Relaxed crystal structures

Ti5NiN (P4/mmm), relaxed in r2SCAN:
{"group": "P4/mmm", "cell": {"a": 6.974, "c": 4.266}, "sites": [["Ti", "1a", 0, 0, 0], ["Ti", "1d", 0.5, 0.5, 0.5], ["Ti", "4j", 0.2921, 0.2921, 0], ["Ti", "4m", 0.2879, 0, 0.5], ["Ni", "2f", 0, 0.5, 0], ["N", "1b", 0, 0, 0.5], ["N", "1c", 0.5, 0.5, 0]]}

Ti5NiN (Cmcm), relaxed in r2SCAN:
{"group": "Cmcm", "cell": {"a": 3.008, "b": 9.926, "c": 13.468}, "sites": [["Ti", "8f", 0, 0.121, 0.0554], ["Ti", "8f", 0, 0.39, 0.1321], ["Ti", "4c", 0, 0.6884, 0.25], ["Ni", "4c", 0, -0.0057, 0.25], ["N", "4b", 0, 0.5, 0]]}

Ti5NiN (Pnma), relaxed in r2SCAN:
{"group": "Pnma", "cell": {"a": 5.804, "b": 13.67, "c": 5.105}, "sites": [["Ti", "8d", 0.205, 0.0514, 0.3077], ["Ti", "8d", 0.0316, 0.1289, 0.8067], ["Ti", "4c", 0.8717, 0.25, 0.3638], ["Ni", "4c", 0.7547, 0.25, 0.9355], ["N", "4a", 0, 0, 0]]}

Ti5NiN (Fd-3m), relaxed in r2SCAN:
{"group": "Fd-3m", "origin": 2, "cell": {"a": 11.569}, "sites": [["Ti", "48f", 0.3024, 0.125, 0.125], ["Ti", "32e", 0.293, 0.293, 0.293], ["Ni", "16d", 0.5, 0.5, 0.5], ["N", "16c", 0, 0, 0]]}

Ti5NiN (C2/m), relaxed in r2SCAN:
{"group": "C2/m", "cell": {"a": 10.206, "b": 3.037, "c": 12.965, "beta": 97.27}, "sites": [["Ti", "4i", 0.137, 0, 0.0349], ["Ti", "4i", 0.468, 0, 0.1561], ["Ti", "4i", 0.1905, 0, 0.285], ["Ti", "4i", 0.9251, 0, 0.3469], ["Ti", "4i", 0.6293, 0, 0.4699], ["Ni", "4i", 0.7715, 0, 0.1609], ["N", "2b", 0, 0.5, 0], ["N", "2c", 0, 0, 0.5]]}

Ti5NiN (C2/m), relaxed in r2SCAN:
{"group": "C2/m", "cell": {"a": 10.412, "b": 3.006, "c": 62.804, "beta": 91.27}, "sites": [["Ti", "4i", 0.1309, 0, 0.0074], ["Ti", "4i", 0.4473, 0, 0.0323], ["Ti", "4i", 0.1376, 0, 0.0571], ["Ti", "4i", 0.8797, 0, 0.072], ["Ti", "4i", 0.5699, 0, 0.0968], ["Ti", "4i", 0.8863, 0, 0.1216], ["Ti", "4i", 0.1481, 0, 0.1365], ["Ti", "4i", 0.4644, 0, 0.1613], ["Ti", "4i", 0.1543, 0, 0.1861], ["Ti", "4i", 0.8965, 0, 0.201], ["Ti", "4i", 0.587, 0, 0.2258], ["Ti", "4i", 0.9034, 0, 0.2508], ["Ti", "4i", 0.1665, 0, 0.2655], ["Ti", "4i", 0.4808, 0, 0.2896], ["Ti", "4i", 0.1749, 0, 0.317], ["Ti", "4i", 0.912, 0, 0.3281], ["Ti", "4i", 0.5743, 0, 0.3543], ["Ti", "4i", 0.3005, 0, 0.3612], ["Ti", "4i", 0.9628, 0, 0.3894], ["Ti", "4i", 0.6904, 0, 0.3963], ["Ti", "4i", 0.3541, 0, 0.4249], ["Ti", "4i", 0.0808, 0, 0.4314], ["Ti", "4i", 0.7467, 0, 0.4605], ["Ti", "4i", 0.47, 0, 0.4671], ["Ti", "4i", 0.1338, 0, 0.4975], ["Ni", "4i", 0.7556, 0, 0.0323], ["Ni", "4i", 0.2616, 0, 0.0968], ["Ni", "4i", 0.7726, 0, 0.1613], ["Ni", "4i", 0.2792, 0, 0.2258], ["Ni", "4i", 0.7825, 0, 0.2913], ["N", "2b", 0, 0.5, 0], ["N", "4i", 0.5087, 0, 0.0645], ["N", "4i", 0.5172, 0, 0.129], ["N", "4i", 0.5254, 0, 0.1935], ["N", "4i", 0.5352, 0, 0.2579], ["N", "2d", 0, 0.5, 0.5]]}

Ti5NiN (Cmc21), relaxed in r2SCAN:
{"group": "Cmc2_1", "cell": {"a": 3.039, "b": 10.199, "c": 12.853}, "sites": [["Ti", "4a", 0, 0.9228, 0.874], ["Ti", "4a", 0, 0.6579, 0.9394], ["Ti", "4a", 0, 0.3382, 0.0586], ["Ti", "4a", 0, 0.062, 0.1209], ["Ti", "4a", 0, 0.234, 0.7485], ["Ni", "4a", 0, 0.5354, 0.7456], ["N", "4a", 0, 0.2893, 0.9026]]}

Ti5NiN (P4/mmm), relaxed in r2SCAN:
{"group": "P4/mmm", "cell": {"a": 3.013, "c": 10.719}, "sites": [["Ti", "1a", 0, 0, 0], ["Ti", "2h", 0.5, 0.5, 0.1926], ["Ti", "2g", 0, 0, 0.3593], ["Ni", "1d", 0.5, 0.5, 0.5], ["N", "1c", 0.5, 0.5, 0]]}

Ti5NiN (P4/nmm), relaxed in r2SCAN:
{"group": "P4/nmm", "origin": 2, "cell": {"a": 2.994, "c": 21.758}, "sites": [["Ti", "2c", 0.25, 0.25, 0.0447], ["Ti", "2c", 0.25, 0.25, 0.8547], ["Ti", "2c", 0.25, 0.25, 0.2283], ["Ti", "2c", 0.25, 0.25, 0.3681], ["Ti", "2c", 0.25, 0.25, 0.5467], ["Ni", "2c", 0.25, 0.25, 0.7011], ["N", "2c", 0.25, 0.25, 0.9493]]}

Ti5NiN (C2/m), relaxed in r2SCAN:
{"group": "C2/m", "cell": {"a": 10.065, "b": 3.022, "c": 14.276, "beta": 113.99}, "sites": [["Ti", "2a", 0, 0, 0], ["Ti", "4i", 0.3172, 0, 0.0897], ["Ti", "4i", 0.6884, 0, 0.2031], ["Ti", "4i", 0.4558, 0, 0.327], ["Ti", "4i", 0.2309, 0, 0.41], ["Ti", "2c", 0, 0, 0.5], ["Ni", "4i", 1.0041, 0, 0.2103], ["N", "4i", 0.6632, 0, 0.0492]]}

Ti5NiN (P21/m), relaxed in r2SCAN:
{"group": "P2_1/m", "cell": {"a": 7.286, "b": 3.002, "c": 18.111, "beta": 92.22}, "sites": [["Ti", "2e", 0.017, 0.25, 0.0719], ["Ti", "2e", 0.2203, 0.25, 0.6354], ["Ti", "2e", 0.2962, 0.25, 0.8662], ["Ti", "2e", 0.4769, 0.25, 0.4301], ["Ti", "2e", 0.5492, 0.25, 0.2593], ["Ti", "2e", 0.6775, 0.25, 0.9923], ["Ti", "2e", 0.7566, 0.25, 0.6763], ["Ti", "2e", 0.7601, 0.25, 0.8246], ["Ti", "2e", 0.8231, 0.25, 0.5086], ["Ti", "2e", 0.9375, 0.25, 0.2388], ["Ni", "2e", 0.0513, 0.25, 0.3919], ["Ni", "2e", 0.4334, 0.25, 0.1062], ["N", "2e", 0.2568, 0.25, 0.751], ["N", "2e", 0.3451, 0.25, 0.5335]]}
